Relaxed crystal structures

Mg4TiN4 (P-1), relaxed in HSE06:
{"group": "P-1", "cell": {"a": 5.415, "b": 5.432, "c": 8.207, "alpha": 70.68, "beta": 83.63, "gamma": 68.9}, "sites": [["Mg", "2i", 0.2264, 0.3225, 0.2965], ["Mg", "2i", 0.2365, 0.5545, 0.9267], ["Mg", "2i", 0.2419, 0.9794, 0.0868], ["Mg", "2i", 0.255, 0.7397, 0.503], ["Ti", "2i", 0.2221, 0.1071, 0.7304], ["N", "2i", 0.0069, 0.9158, 0.6959], ["N", "2i", 0.0105, 0.309, 0.8785], ["N", "2i", 0.3403, 0.3184, 0.5282], ["N", "2i", 0.4923, 0.8096, 0.8908]]}

Sr4ZrN4 (P-1), relaxed in HSE06:
{"group": "P-1", "cell": {"a": 6.454, "b": 6.452, "c": 9.7, "alpha": 80.32, "beta": 71.3, "gamma": 67.9}, "sites": [["Sr", "2i", 0.0216, 0.267, 0.4273], ["Sr", "2i", 0.1031, 0.7459, 0.182], ["Sr", "2i", 0.26, 0.2487, 0.0146], ["Sr", "2i", 0.4523, 0.2375, 0.6031], ["Zr", "2i", 0.3461, 0.7174, 0.7602], ["N", "2i", 0.1372, 0.5176, 0.8034], ["N", "2i", 0.2009, 0.9737, 0.6188], ["N", "2i", 0.3263, 0.4802, 0.3706], ["N", "2i", 0.3466, 0.8593, 0.9368]]}

Ba4TiP4 (P-43n), relaxed in HSE06:
{"group": "P-43n", "cell": {"a": 13.196}, "sites": [["Ba", "8e", 0.1494, 0.1494, 0.1494], ["Ba", "24i", 0.0908, 0.3508, 0.8637], ["Ti", "2a", 0, 0, 0], ["Ti", "6c", 0.25, 0.5, 0], ["P", "8e", 0.3957, 0.3957, 0.3957], ["P", "24i", 0.1032, 0.3496, 0.6105]]}

Ca4TiN4 (P-1), relaxed in HSE06:
{"group": "P-1", "cell": {"a": 5.966, "b": 5.999, "c": 8.958, "alpha": 71.67, "beta": 79.66, "gamma": 68.02}, "sites": [["Ca", "2i", 0.2304, 0.4188, 0.3227], ["Ca", "2i", 0.237, 0.9538, 0.1054], ["Ca", "2i", 0.2605, 0.77, 0.518], ["Ca", "2i", 0.27, 0.5194, 0.9272], ["Ti", "2i", 0.2834, 0.1527, 0.7435], ["N", "2i", 0.0297, 0.292, 0.8889], ["N", "2i", 0.1212, 0.1658, 0.5721], ["N", "2i", 0.4809, 0.3648, 0.6961], ["N", "2i", 0.4858, 0.8255, 0.8633]]}
